Relaxed point defects in Ga7BN8 (Cm)

Each is one defect in a periodic cell, named by the atoms that it adds and removes. Nearby atoms may have rearranged, and its site needn't be the most stable one. Unless it was free, the lattice is the bulk crystal's, which may come from another functional.

N in place of one Ga atom (B4Ga27N33, charge -1, atomic moments summing to 0.7 μB), loosely relaxed in r2SCAN:
64
Lattice="-5.0463 6.2155 5.3811 5.0463 6.2155 -5.3811 -5.0806 6.2155 -5.3917" pbc="T T T"
N -1.735 13.641 -8.279
N -1.883 10.6 -8.007
Ga 0.088 10.872 -8.005
B -2.467 9.299 -7.186
N 0.715 9.274 -7.16
Ga -2.469 12.149 -7.103
N -1.95 9.361 -5.652
Ga -5.034 6.253 -5.366
Ga -0.021 9.313 -5.402
Ga -5.055 12.42 -5.413
N -1.771 12.458 -5.397
Ga -4.915 15.543 -5.38
N -1.758 6.259 -5.325
Ga -4.872 9.279 -5.347
Ga 2.626 7.696 -4.73
N -4.373 7.734 -4.49
N 0.764 7.788 -4.507
N -4.387 10.908 -4.464
Ga -2.452 10.896 -4.458
N -4.399 13.951 -4.47
Ga -2.468 13.991 -4.473
Ga -2.501 7.813 -4.436
N 0.639 10.821 -4.405
N -4.407 17.122 -4.44
N -1.636 8.04 -2.801
Ga 0.201 7.872 -2.682
Ga 0.112 4.671 -2.619
Ga -4.956 10.846 -2.626
Ga 0.04 10.881 -2.606
N -1.918 11.093 -2.577
N -1.878 13.811 -2.581
Ga -4.98 13.959 -2.645
N -6.953 14.146 -2.582
N -1.847 4.779 -2.458
N -6.945 10.827 -2.472
N -6.631 8.361 -2.155
N 0.961 3.121 -1.793
N 0.762 6.261 -1.783
N -4.409 9.322 -1.751
Ga -2.53 9.302 -1.811
N -4.108 12.43 -1.798
B -2.462 12.386 -1.817
Ga -2.448 3.044 -1.748
N 1.069 9.395 -1.72
Ga -7.528 12.515 -1.697
N -3.978 5.923 -1.609
B -7.51 9.639 -1.556
B -2.583 5.741 -1.461
N -1.91 12.344 -0.282
N -1.914 6.112 -0.098
N -1.742 3.109 0.033
Ga -4.885 6.22 -0.001
Ga -5.051 9.326 -0.024
N -1.759 9.276 -0.027
N -7.016 9.474 -0.034
Ga -4.891 12.419 -0.006
N -4.385 7.796 0.94
Ga -2.46 7.772 0.907
Ga -2.445 10.8 0.87
N -4.367 10.856 0.949
Ga -2.481 4.565 1.041
Ga -7.53 11.017 1.041
Ga -4.949 7.771 2.765
N -4.327 6.208 3.617

N in place of one Ga atom (B4Ga27N33, charge -3, atomic moments summing to 0.7 μB), loosely relaxed in r2SCAN:
64
Lattice="-5.0463 6.2155 5.3811 5.0463 6.2155 -5.3811 -5.0806 6.2155 -5.3917" pbc="T T T"
N -1.887 10.716 -8.033
Ga 0.089 10.86 -8.029
N -1.937 14.146 -7.79
B -2.45 9.245 -7.356
N 0.745 9.292 -7.192
Ga -2.476 12.388 -7.106
B -2.516 15.488 -7.095
N -1.795 9.242 -5.947
Ga 0.059 9.228 -5.407
Ga -4.928 15.519 -5.378
Ga 0.138 6.247 -5.336
Ga -4.602 9.259 -5.291
N -1.804 12.367 -5.319
N -2.607 9.282 -4.884
N -4.393 13.94 -4.469
N -4.368 17.089 -4.459
N -5.024 7.662 -4.384
N 0.795 7.781 -4.409
Ga 2.897 7.817 -4.421
N 0.628 10.789 -4.428
Ga -2.465 13.959 -4.449
N -4.506 10.991 -4.348
Ga -2.582 11.036 -4.195
N -6.941 14.098 -2.696
Ga 0.088 4.619 -2.609
Ga -4.965 7.732 -2.562
Ga 0.034 7.703 -2.648
Ga 0.084 10.839 -2.599
Ga -5.064 10.869 -2.552
N -1.88 13.802 -2.552
Ga -4.964 13.945 -2.649
N -1.873 4.821 -2.549
N -7.012 10.647 -2.526
N -1.885 11.065 -2.426
N -1.838 7.509 -2.327
N 1.013 3.057 -1.843
Ga -2.435 9.224 -1.797
N 0.921 9.283 -1.753
N -4.112 12.421 -1.754
Ga -2.412 3.108 -1.745
N -4.113 6.17 -1.741
B -2.423 6.232 -1.726
N 0.726 6.156 -1.726
N -4.335 9.316 -1.741
Ga -7.492 12.443 -1.703
B -2.473 12.39 -1.686
N -1.967 12.385 -0.205
N -1.987 6.153 -0.11
N -7.03 9.317 -0.13
N -1.697 3.17 -0.03
Ga -4.919 6.15 0.021
Ga -0.057 6.205 0.002
Ga -5.088 9.322 0.004
N -1.773 9.316 0.015
N -6.76 12.425 -0.034
Ga 0.005 12.371 -0.015
N -4.412 7.764 0.916
Ga -2.473 7.763 0.863
N -4.385 10.829 0.947
Ga -2.468 10.852 0.88
Ga -7.479 11.031 0.929
Ga -2.452 4.568 0.961
Ga -4.964 7.743 2.756
N -4.308 6.196 3.616

N in place of one B atom (B3Ga28N33, charge +2), loosely relaxed in r2SCAN:
64
Lattice="-5.0463 6.2155 5.3811 5.0463 6.2155 -5.3811 -5.0806 6.2155 -5.3917" pbc="T T T"
Ga 0.077 10.826 -8.03
N -1.89 10.706 -7.931
N -1.893 14.155 -7.933
B -2.489 9.319 -7.143
N 0.706 9.312 -7.129
Ga -2.432 12.43 -7.135
N -1.973 9.315 -5.55
N -1.766 6.213 -5.384
Ga 0.158 6.215 -5.379
Ga -4.902 9.325 -5.381
Ga -0.03 9.318 -5.381
Ga -5.042 12.432 -5.416
N -1.74 12.43 -5.377
Ga -4.901 15.538 -5.38
N -4.405 7.733 -4.45
Ga -2.496 7.709 -4.5
N -4.414 10.915 -4.455
Ga -2.469 10.913 -4.46
N -4.413 13.947 -4.454
Ga -2.468 13.947 -4.46
N 0.645 7.798 -4.432
Ga 2.589 7.787 -4.442
N 0.666 10.839 -4.441
N -4.403 17.129 -4.449
Ga -4.973 7.821 -2.651
Ga 0.139 4.672 -2.61
Ga 0.136 7.753 -2.607
N -6.951 10.709 -2.563
Ga -4.981 10.89 -2.629
Ga 0.081 10.878 -2.616
N -1.891 11.038 -2.562
N -1.891 13.818 -2.562
Ga -4.98 13.974 -2.628
N -6.95 14.151 -2.561
N -1.897 4.889 -2.52
N -1.916 7.507 -2.496
N 0.955 3.104 -1.77
N -3.986 6.222 -1.758
N 0.76 6.213 -1.752
B -7.536 9.323 -1.763
N 0.952 9.322 -1.771
Ga -7.519 12.43 -1.767
N -4.109 12.431 -1.777
B -2.484 12.431 -1.756
Ga -2.467 3.069 -1.714
N -2.462 6.235 -1.738
N -4.342 9.335 -1.75
Ga -2.471 9.364 -1.708
N -1.969 6.22 -0.295
N -7.018 9.327 -0.174
N -1.962 12.432 -0.178
N -1.747 3.095 0.021
Ga -5.076 9.329 -0.001
N -1.745 9.337 0.023
Ga -0.019 12.43 -0.012
Ga -4.871 6.215 0.055
Ga -2.474 4.566 0.95
N -4.38 7.808 0.941
N -4.395 10.848 0.946
Ga -7.538 10.929 0.883
Ga -2.453 10.861 0.94
Ga -2.474 7.867 0.953
Ga -4.965 7.765 2.766
N -4.326 6.214 3.629

N in place of one B atom (B3Ga28N33, charge +1, atomic moments summing to 0.8 μB), loosely relaxed in r2SCAN:
64
Lattice="-5.0463 6.2155 5.3811 5.0463 6.2155 -5.3811 -5.0806 6.2155 -5.3917" pbc="T T T"
Ga 0.154 10.851 -8.01
N -1.926 14.138 -7.968
N -1.84 10.717 -7.915
B -2.473 9.286 -7.099
N 0.734 9.315 -7.112
Ga -2.464 12.413 -7.147
N -1.965 9.305 -5.514
N -1.764 6.194 -5.356
Ga 0.166 6.21 -5.373
Ga -4.91 9.335 -5.397
Ga -0.026 9.322 -5.382
N -1.776 12.426 -5.381
Ga -4.897 15.549 -5.376
Ga -2.504 7.689 -4.463
Ga 2.581 7.8 -4.465
N -4.435 10.932 -4.466
Ga -2.488 10.91 -4.456
N -4.412 13.955 -4.455
Ga -2.467 13.955 -4.456
N -4.41 7.748 -4.439
N 0.63 7.802 -4.422
N 0.652 10.859 -4.449
N -4.374 17.139 -4.445
N -1.699 4.317 -2.839
Ga 0.127 4.566 -2.681
Ga -5.02 7.857 -2.65
Ga 0.106 7.73 -2.596
N -6.965 10.721 -2.597
Ga -5.001 10.909 -2.639
Ga 0.084 10.871 -2.617
N -1.891 11.031 -2.565
N -1.9 13.702 -2.552
Ga -4.966 13.986 -2.62
N -6.933 14.155 -2.52
N -1.972 7.597 -2.409
Ga -2.416 2.997 -1.786
N 1.013 3.076 -1.753
N 0.712 6.158 -1.784
B -7.544 9.284 -1.787
N 0.936 9.305 -1.781
N -4.357 9.36 -1.759
N -4.112 12.433 -1.779
B -2.466 12.416 -1.779
N -4.005 6.363 -1.685
Ga -2.489 9.428 -1.686
Ga -7.511 12.422 -1.746
N -2.591 6.593 -1.544
N -7.025 9.285 -0.277
N -2.017 6.358 -0.236
N -1.936 12.447 -0.182
Ga 0.002 0.004 -0.002
N -1.756 3.111 0.001
Ga 0.013 6.234 -0.047
Ga -5.085 9.358 -0.001
N -1.738 9.354 0.036
Ga -4.921 6.248 0.085
Ga -2.487 4.598 0.908
Ga -7.48 10.827 0.874
N -4.303 10.857 0.897
N -4.402 7.838 0.966
Ga -2.49 7.929 1.024
Ga -2.401 10.89 0.952
Ga -4.984 7.765 2.79
N -4.316 6.202 3.633

Ga in place of one N atom (B4Ga29N31, charge +2), loosely relaxed in r2SCAN:
64
Lattice="-5.0463 6.2155 5.3811 5.0463 6.2155 -5.3811 -5.0806 6.2155 -5.3917" pbc="T T T"
N -1.886 10.582 -7.97
Ga 0.087 10.796 -7.998
Ga -1.672 14.376 -7.73
B -2.485 9.28 -7.178
N 0.731 9.268 -7.125
Ga -2.414 12.139 -7.068
N -1.958 9.339 -5.571
N -1.782 6.206 -5.375
Ga -4.891 9.316 -5.381
Ga -0.023 9.35 -5.396
Ga -5.049 12.437 -5.397
N -1.775 12.42 -5.326
Ga -4.981 15.56 -5.348
Ga 2.483 7.785 -4.692
N -4.329 7.718 -4.503
Ga -2.382 7.757 -4.486
N -4.42 10.902 -4.45
N -4.427 13.974 -4.455
Ga -2.516 13.961 -4.453
N 0.616 7.797 -4.448
N 0.647 10.843 -4.421
Ga -2.502 10.881 -4.428
N -4.408 17.132 -4.429
Ga -4.509 7.482 -2.665
Ga 0.121 4.662 -2.631
Ga 0.109 7.817 -2.601
Ga -5.028 10.896 -2.644
Ga -0.002 10.951 -2.634
N -1.911 13.809 -2.569
Ga -4.992 13.964 -2.628
N -6.96 14.169 -2.56
N -1.821 4.802 -2.526
N -1.883 7.607 -2.548
N -7.025 10.866 -2.531
N -1.957 11.055 -2.547
Ga -2.432 3.099 -1.767
N 0.958 3.111 -1.775
N 0.805 6.245 -1.772
N -4.472 9.243 -1.826
Ga -2.477 9.323 -1.755
N -4.133 12.407 -1.782
B -2.51 12.405 -1.798
N -3.959 6.023 -1.68
B -2.396 6.097 -1.677
N 0.845 9.462 -1.728
B -7.756 9.726 -1.677
Ga -7.565 12.544 -1.735
N -1.895 6.197 -0.152
N -7.056 9.35 -0.23
N -1.962 12.405 -0.204
N -1.746 3.122 0.031
Ga -4.888 6.204 0.028
Ga -5.075 9.324 -0.005
N -1.814 9.312 0.008
Ga -4.922 12.411 -0.009
Ga -0.01 12.426 -0.015
Ga -2.474 4.65 0.948
N -4.401 7.802 0.922
Ga -2.46 7.784 0.934
N -4.391 10.843 0.918
Ga -2.472 10.831 0.915
Ga -7.528 10.957 0.977
Ga -4.987 7.793 2.747
N -4.362 6.251 3.621

Ga in place of one N atom (B4Ga29N31, charge +4), loosely relaxed in r2SCAN:
64
Lattice="-5.0463 6.2155 5.3811 5.0463 6.2155 -5.3811 -5.0806 6.2155 -5.3917" pbc="T T T"
Ga -0.057 12.414 -10.741
N -1.95 10.683 -8.013
Ga -0.001 10.776 -8.001
B -2.52 9.349 -7.199
Ga -2.491 12.356 -7.193
Ga 2.576 9.206 -7.108
N 0.699 9.26 -7.13
N -1.974 9.432 -5.7
Ga -4.896 9.325 -5.391
Ga -0.034 9.346 -5.402
N -1.809 12.509 -5.445
N -1.843 6.232 -5.343
Ga -4.997 15.535 -5.326
Ga 2.445 7.642 -4.708
Ga -2.378 7.907 -4.679
N 0.613 7.792 -4.457
Ga -2.495 10.957 -4.524
N -4.464 13.942 -4.452
Ga -2.547 13.981 -4.459
N 0.608 10.83 -4.39
N -4.417 10.889 -4.444
N -4.444 17.12 -4.404
N -4.465 7.72 -4.305
Ga -6.013 8.271 -2.891
N -1.848 8.099 -2.834
Ga 0.1 4.658 -2.616
Ga 0.071 7.855 -2.632
Ga -4.962 10.906 -2.628
Ga 0.011 10.948 -2.599
N -1.948 11.19 -2.625
N -1.919 13.806 -2.575
Ga -5.023 13.954 -2.631
N -6.984 14.162 -2.596
Ga -3.633 7.475 -2.53
N -6.98 10.645 -2.466
N -1.865 4.732 -2.43
N 0.932 3.104 -1.771
N 0.699 6.275 -1.791
N -4.506 9.141 -1.832
Ga -2.429 9.584 -1.775
N -4.151 12.411 -1.762
B -2.493 12.454 -1.828
N 0.926 9.427 -1.695
Ga -7.559 12.512 -1.739
N -3.993 5.912 -1.604
B -7.753 9.749 -1.451
B -2.535 5.599 -1.383
N -1.96 12.348 -0.255
N -1.939 6.064 -0.087
N -7.092 9.408 -0.127
Ga 0.005 6.198 -0.009
Ga -5.129 9.297 0.002
N -1.84 9.285 -0.026
Ga -4.97 12.405 0.011
N -1.763 3.03 0.116
Ga -4.955 6.201 0.07
N -4.426 7.79 0.926
Ga -2.504 7.759 0.913
N -4.449 10.825 0.919
Ga -2.517 10.811 0.9
Ga -7.578 10.975 1.047
Ga -2.53 4.531 1.053
Ga -4.992 7.78 2.751
N -4.349 6.251 3.663

Ga in place of one N atom (B4Ga29N31, charge -2), loosely relaxed in r2SCAN:
64
Lattice="-5.0463 6.2155 5.3811 5.0463 6.2155 -5.3811 -5.0806 6.2155 -5.3917" pbc="T T T"
Ga 0.024 10.92 -7.983
Ga -1.878 14.146 -7.951
N -1.935 10.558 -7.914
B -2.487 9.278 -7.173
N 0.698 9.331 -7.171
Ga -2.504 12.221 -7.079
N -1.955 9.333 -5.578
N -1.772 6.203 -5.377
Ga -4.916 9.288 -5.379
Ga -0.024 9.355 -5.416
Ga -5.104 12.411 -5.347
N -1.786 12.353 -5.276
Ga -4.947 15.57 -5.332
Ga 2.546 7.751 -4.66
N -4.228 7.74 -4.522
N 0.562 7.804 -4.51
N -4.41 13.963 -4.453
Ga -2.479 13.952 -4.512
Ga -2.333 7.753 -4.449
N 0.671 10.848 -4.441
N -4.433 10.871 -4.423
Ga -2.505 10.852 -4.423
N -4.446 17.169 -4.421
Ga -4.731 7.717 -2.654
Ga 0.067 4.638 -2.621
N -1.877 4.859 -2.551
Ga 0.227 7.762 -2.602
Ga -5.009 10.831 -2.603
Ga 0.053 10.916 -2.631
N -1.894 11.03 -2.577
N -1.917 13.812 -2.601
Ga -4.989 13.979 -2.631
N -6.965 14.139 -2.551
N -1.811 7.606 -2.517
N -6.989 10.821 -2.506
Ga -2.465 3.128 -1.828
N 0.942 3.083 -1.785
N -4.124 12.419 -1.811
B -2.477 12.391 -1.816
N 0.652 6.142 -1.687
N -3.98 6.163 -1.734
B -2.414 6.174 -1.706
Ga -2.366 9.33 -1.714
N -4.231 9.359 -1.719
N 0.876 9.426 -1.707
Ga -7.545 12.49 -1.735
B -7.619 9.527 -1.642
N -1.964 12.381 -0.32
N -1.755 3.147 -0.109
N -1.944 6.208 -0.115
N -7.052 9.433 -0.075
Ga -0.019 0.052 0.007
Ga -4.911 6.218 -0.021
Ga -5.084 9.333 -0.034
Ga -4.91 12.406 -0.026
N -1.77 9.325 0.078
N -4.413 7.804 0.925
Ga -2.478 7.792 0.948
N -4.388 10.854 0.942
Ga -2.447 4.584 0.958
Ga -2.464 10.88 0.955
Ga -7.556 10.978 0.989
Ga -5.001 7.773 2.744
N -4.347 6.241 3.621

Ga in place of one N atom (B4Ga29N31, charge -4), loosely relaxed in r2SCAN:
64
Lattice="-5.0463 6.2155 5.3811 5.0463 6.2155 -5.3811 -5.0806 6.2155 -5.3917" pbc="T T T"
Ga -0.049 10.687 -8.098
N -2.046 14.311 -8.131
N -1.997 10.582 -7.964
N 0.721 9.196 -7.162
B -2.52 9.301 -7.155
Ga -2.239 12.488 -7.142
N -1.958 9.326 -5.563
Ga -4.959 9.367 -5.449
Ga -0.006 9.359 -5.439
Ga -4.92 12.451 -5.432
Ga -4.921 15.483 -5.443
Ga -5.049 6.192 -5.333
N -1.921 12.515 -5.234
N -4.398 7.817 -4.552
Ga 2.565 7.835 -4.621
N 0.653 7.781 -4.543
N -4.399 10.891 -4.467
N -4.401 17.028 -4.544
Ga -2.461 7.724 -4.437
N 0.64 10.804 -4.356
Ga -2.482 10.904 -4.428
N -4.397 13.966 -4.439
Ga -2.455 14.184 -4.318
Ga 0.24 7.786 -2.691
Ga -5.162 7.915 -2.738
N -6.975 10.778 -2.682
Ga -5.016 10.903 -2.665
Ga 0.193 4.671 -2.647
N -1.697 7.69 -2.589
Ga 0.056 10.863 -2.573
Ga -4.977 13.908 -2.628
N -1.678 5.041 -2.498
N -1.897 10.987 -2.524
N -6.958 14.114 -2.535
N -1.892 13.598 -2.42
Ga -2.417 3.151 -2.049
B -7.554 9.37 -1.907
N 0.969 3.102 -1.771
Ga -4.116 6.212 -1.802
N 0.892 6.241 -1.799
B -2.133 6.338 -1.793
Ga -2.466 9.278 -1.777
N 0.953 9.335 -1.809
N -4.344 9.399 -1.806
N -4.116 12.371 -1.767
B -2.457 12.345 -1.727
Ga -7.533 12.404 -1.742
N -6.988 9.342 -0.448
N -1.797 3.156 -0.15
N -1.773 6.283 -0.172
Ga -5.094 9.274 -0.051
N -1.936 12.375 -0.13
N -1.779 9.288 0
N -6.869 12.364 0.042
Ga -4.945 12.393 -0.012
Ga -5.043 6.241 0.182
Ga -2.472 4.692 0.795
Ga -2.462 7.772 0.948
N -4.379 10.825 0.885
Ga -2.471 10.804 0.926
Ga -7.483 10.715 1.023
N -4.392 7.848 1.061
Ga -5.035 7.766 2.836
N -4.332 6.198 3.659

Ga in place of one N atom (B4Ga29N31, charge +3, atomic moments summing to 0.7 μB), loosely relaxed in r2SCAN:
64
Lattice="-5.0463 6.2155 5.3811 5.0463 6.2155 -5.3811 -5.0806 6.2155 -5.3917" pbc="T T T"
N -1.959 10.656 -8.002
Ga -0.01 10.785 -8.008
Ga 2.557 9.231 -7.156
B -2.525 9.343 -7.2
N 0.68 9.26 -7.15
Ga -2.413 12.352 -7.158
N -1.978 9.422 -5.69
N -1.825 6.237 -5.354
Ga 0.102 6.203 -5.374
Ga 5.007 6.205 -5.36
Ga -4.936 9.316 -5.38
Ga -0.034 9.346 -5.409
Ga -5.056 12.409 -5.409
N -1.818 12.463 -5.369
Ga -4.994 15.539 -5.332
Ga 2.494 7.753 -4.658
Ga -2.382 7.894 -4.671
N 0.622 7.805 -4.467
Ga -2.509 10.929 -4.485
N -4.462 13.946 -4.459
Ga -2.545 13.973 -4.463
N 0.618 10.825 -4.388
N -4.429 10.879 -4.438
N -4.443 17.127 -4.413
N -4.455 7.709 -4.321
Ga -6.045 8.02 -2.804
N -1.851 8.089 -2.821
Ga 0.118 4.665 -2.615
Ga 0.087 7.848 -2.639
Ga -5.005 10.873 -2.628
Ga 0.008 10.948 -2.603
N -1.95 11.18 -2.592
N -1.929 13.812 -2.585
Ga -5.031 13.945 -2.638
N -6.991 14.157 -2.595
N -1.851 4.762 -2.467
Ga -3.655 7.464 -2.525
N -7.006 10.713 -2.458
N 0.929 3.102 -1.764
N 0.747 6.276 -1.791
N -4.513 9.14 -1.831
Ga -2.45 9.572 -1.761
N -4.159 12.399 -1.776
B -2.505 12.458 -1.814
N 0.928 9.433 -1.701
Ga -7.567 12.517 -1.742
N -3.97 5.886 -1.587
B -7.749 9.766 -1.477
B -2.512 5.601 -1.39
N -1.98 12.392 -0.236
N -1.919 6.086 -0.096
N -7.09 9.405 -0.145
N -1.785 3.11 -0.012
Ga -5.126 9.298 -0.003
N -1.837 9.305 -0.014
Ga -4.96 6.192 0.074
N -4.423 7.788 0.923
Ga -2.496 7.767 0.911
N -4.444 10.827 0.915
Ga -2.515 10.842 0.909
Ga -2.512 4.534 1.043
Ga -7.57 10.989 1.026
Ga -5.003 7.787 2.75
N -4.362 6.258 3.657

Ga in place of one N atom (B4Ga29N31, charge +1, atomic moments summing to 0.7 μB), loosely relaxed in r2SCAN:
64
Lattice="-5.0463 6.2155 5.3811 5.0463 6.2155 -5.3811 -5.0806 6.2155 -5.3917" pbc="T T T"
N -1.89 10.549 -7.973
Ga 0.08 10.828 -7.994
Ga -1.849 14.27 -7.903
B -2.485 9.265 -7.176
N 0.726 9.286 -7.133
Ga -2.456 12.095 -7.105
N -1.965 9.345 -5.581
N -1.798 6.224 -5.359
Ga -4.9 9.311 -5.377
Ga -0.028 9.354 -5.402
Ga -5.063 12.442 -5.386
N -1.777 12.447 -5.384
Ga -4.955 15.572 -5.339
Ga 2.462 7.675 -4.733
N -4.332 7.732 -4.476
Ga -2.388 7.769 -4.46
N 0.584 7.796 -4.475
N -4.42 10.902 -4.453
Ga -2.496 10.899 -4.454
N -4.414 13.973 -4.454
Ga -2.495 13.996 -4.474
N 0.654 10.847 -4.426
N -4.424 17.156 -4.418
Ga 0.099 4.664 -2.63
Ga -4.589 7.595 -2.615
Ga 0.121 7.826 -2.609
Ga -5.008 10.873 -2.629
Ga 0.03 10.941 -2.623
N -1.925 11.058 -2.596
N -1.91 13.81 -2.583
Ga -4.988 13.966 -2.63
N -6.961 14.152 -2.554
N -1.841 4.825 -2.496
N -1.859 7.615 -2.539
N -6.993 10.849 -2.514
Ga -2.435 3.098 -1.76
N 0.95 3.108 -1.775
N 0.776 6.241 -1.761
N -4.346 9.302 -1.77
N -4.127 12.412 -1.791
B -2.49 12.393 -1.819
N -3.984 6.08 -1.698
B -2.41 6.118 -1.671
Ga -2.423 9.339 -1.748
N 0.868 9.452 -1.713
Ga -7.551 12.513 -1.732
B -7.663 9.626 -1.641
N -1.953 12.354 -0.288
N -1.911 6.189 -0.138
N -7.053 9.436 -0.095
Ga -0.008 0.011 -0.008
N -1.76 3.077 0.048
Ga -4.886 6.212 0.023
Ga -5.091 9.334 -0.012
N -1.783 9.303 0.023
Ga -4.944 12.4 -0.018
N -4.399 7.807 0.923
Ga -2.461 7.784 0.939
Ga -2.468 10.822 0.903
N -4.385 10.853 0.932
Ga -2.463 4.623 0.972
Ga -7.537 10.972 1.007
Ga -4.988 7.788 2.743
N -4.35 6.257 3.625

Ga in place of one N atom (B4Ga29N31, charge -1, atomic moments summing to 0.8 μB), loosely relaxed in r2SCAN:
64
Lattice="-5.0463 6.2155 5.3811 5.0463 6.2155 -5.3811 -5.0806 6.2155 -5.3917" pbc="T T T"
Ga 0.054 10.889 -7.99
N -1.916 10.559 -7.942
Ga -1.87 14.185 -7.945
B -2.487 9.278 -7.175
N 0.707 9.317 -7.159
Ga -2.483 12.17 -7.101
N -1.968 9.338 -5.579
N -1.793 6.213 -5.368
Ga -4.918 9.292 -5.375
Ga -0.034 9.357 -5.416
Ga -5.081 12.427 -5.367
N -1.785 12.389 -5.328
Ga -4.943 15.572 -5.335
Ga 2.484 7.693 -4.659
N -4.283 7.74 -4.481
N 0.541 7.803 -4.512
N -4.406 13.968 -4.454
Ga -2.479 13.971 -4.496
Ga -2.37 7.759 -4.446
N 0.665 10.848 -4.437
N -4.428 10.884 -4.441
Ga -2.502 10.872 -4.439
N -4.435 17.167 -4.421
Ga 0.081 4.651 -2.626
Ga -4.699 7.674 -2.595
Ga 0.179 7.79 -2.619
Ga -5 10.848 -2.616
Ga 0.05 10.926 -2.628
N -1.9 11.042 -2.592
N -1.912 13.813 -2.597
Ga -4.987 13.976 -2.633
N -6.963 14.146 -2.551
N -1.859 4.843 -2.524
N -1.828 7.604 -2.52
N -6.984 10.826 -2.512
Ga -2.453 3.111 -1.79
N 0.942 3.095 -1.78
N -4.126 12.419 -1.806
B -2.479 12.391 -1.818
N -3.972 6.129 -1.716
B -2.406 6.156 -1.695
N 0.705 6.187 -1.723
Ga -2.377 9.336 -1.727
N -4.25 9.354 -1.732
N 0.876 9.432 -1.711
Ga -7.546 12.495 -1.736
B -7.624 9.555 -1.637
N -1.961 12.369 -0.317
N -1.923 6.199 -0.122
N -7.049 9.438 -0.079
Ga -0.018 0.042 0.004
N -1.767 3.101 -0.038
Ga -4.899 6.216 -0.004
Ga -5.083 9.337 -0.031
Ga -4.933 12.403 -0.028
N -1.767 9.314 0.059
N -4.405 7.807 0.923
Ga -2.469 7.787 0.943
N -4.385 10.857 0.938
Ga -2.464 10.858 0.923
Ga -2.451 4.594 0.96
Ga -7.546 10.974 1.001
Ga -4.996 7.781 2.742
N -4.347 6.251 3.624

Ga in place of one N atom (B4Ga29N31, charge -3, atomic moments summing to 0.8 μB), loosely relaxed in r2SCAN:
64
Lattice="-5.0463 6.2155 5.3811 5.0463 6.2155 -5.3811 -5.0806 6.2155 -5.3917" pbc="T T T"
Ga -0.11 10.675 -8.097
N -2.038 14.287 -8.117
N -2.015 10.609 -7.958
N 0.719 9.242 -7.16
B -2.524 9.304 -7.157
Ga -2.3 12.494 -7.141
N -1.959 9.329 -5.566
Ga -4.955 9.375 -5.475
Ga -5.053 6.202 -5.361
Ga -0.009 9.338 -5.425
Ga -4.923 12.462 -5.41
Ga -4.912 15.502 -5.42
N -1.9 12.505 -5.257
Ga 0.006 12.374 -5.182
N -4.39 7.823 -4.585
Ga 2.564 7.833 -4.626
N 0.656 7.769 -4.539
N -4.398 10.89 -4.468
N -4.405 17.068 -4.493
Ga -2.454 7.726 -4.443
Ga -2.486 10.898 -4.432
N -4.381 13.98 -4.428
N 0.657 10.771 -4.345
Ga -2.442 14.169 -4.33
Ga -5.158 7.901 -2.813
Ga 0.237 7.798 -2.685
N -6.966 10.764 -2.67
Ga -5.009 10.882 -2.661
Ga 0.161 4.678 -2.649
N -1.693 7.712 -2.585
Ga 0.058 10.856 -2.567
Ga -4.967 13.918 -2.621
N -1.712 5.077 -2.477
N -1.899 10.992 -2.529
N -6.953 14.128 -2.531
N -1.896 13.606 -2.436
Ga -2.406 3.152 -2.048
B -7.549 9.365 -1.894
N 0.962 3.103 -1.802
Ga -4.08 6.229 -1.81
N 0.858 6.243 -1.789
B -2.107 6.38 -1.758
N -4.345 9.345 -1.81
Ga -2.457 9.289 -1.769
N 0.96 9.34 -1.788
N -4.119 12.368 -1.769
B -2.458 12.346 -1.737
Ga -7.527 12.404 -1.744
N -6.991 9.331 -0.429
N -1.794 3.153 -0.149
N -1.766 6.295 -0.147
Ga -5.098 9.266 -0.05
N -1.937 12.379 -0.141
N -1.772 9.302 0.01
N -6.871 12.362 0.043
Ga -4.951 12.385 -0.011
Ga -2.452 4.683 0.81
N -4.391 10.813 0.887
Ga -2.484 10.817 0.917
N -4.386 7.798 1.003
Ga -2.447 7.78 0.957
Ga -7.472 10.722 1.032
Ga -5.03 7.761 2.802
N -4.327 6.199 3.643

Ga in place of one B atom (B3Ga29N32, charge -2), loosely relaxed in r2SCAN:
64
Lattice="-5.0463 6.2155 5.3811 5.0463 6.2155 -5.3811 -5.0806 6.2155 -5.3917" pbc="T T T"
Ga -0.048 10.845 -8.019
N -1.95 10.496 -7.841
N -1.95 14.365 -7.841
Ga -2.427 12.43 -7.358
B -2.466 9.242 -7.098
N 0.721 9.32 -7.142
N -1.946 9.292 -5.549
N -1.843 12.43 -5.454
Ga 0.179 6.215 -5.385
Ga 5 6.215 -5.359
Ga -4.943 9.299 -5.379
Ga 0.005 9.308 -5.388
Ga -5.022 12.43 -5.357
Ga -4.943 15.562 -5.379
N -1.767 6.215 -5.326
Ga -2.458 7.773 -4.45
N 0.702 7.794 -4.465
N -4.396 10.873 -4.453
Ga -2.471 10.89 -4.527
N -4.396 13.987 -4.453
Ga -2.471 13.971 -4.527
Ga 2.65 7.602 -4.364
N -4.387 7.741 -4.431
N 0.657 10.851 -4.443
N -4.387 17.12 -4.432
N -1.775 4.594 -2.635
Ga 0.177 4.608 -2.638
Ga -5.095 7.8 -2.638
N -1.775 7.836 -2.635
Ga 0.178 7.821 -2.638
Ga -4.984 10.874 -2.631
Ga 0.067 10.896 -2.621
N -1.898 11.069 -2.647
N -1.899 13.791 -2.647
Ga -4.985 13.986 -2.63
N -6.95 10.743 -2.501
N -6.95 14.118 -2.501
B -2.446 12.43 -1.889
N -4.361 6.214 -1.785
N 0.698 6.214 -1.753
N -4.325 9.325 -1.76
N -4.124 12.43 -1.826
Ga -2.437 3.004 -1.734
N 0.953 3.048 -1.745
Ga -2.431 6.215 -1.746
B -7.513 9.403 -1.717
Ga -2.438 9.426 -1.734
N 0.953 9.381 -1.745
Ga -7.512 12.43 -1.721
N -1.938 12.43 -0.434
N -6.992 9.353 -0.168
Ga -4.975 6.214 0.018
Ga -5.041 9.337 -0.006
N -1.783 3.044 0.058
N -1.871 6.215 0.125
N -1.783 9.386 0.057
N -4.39 7.793 0.938
Ga -7.504 10.872 0.93
N -4.344 10.851 0.916
Ga -2.449 4.573 1.017
Ga -2.449 7.857 1.017
Ga -2.396 11.043 1.016
Ga -4.98 7.75 2.76
N -4.317 6.216 3.642
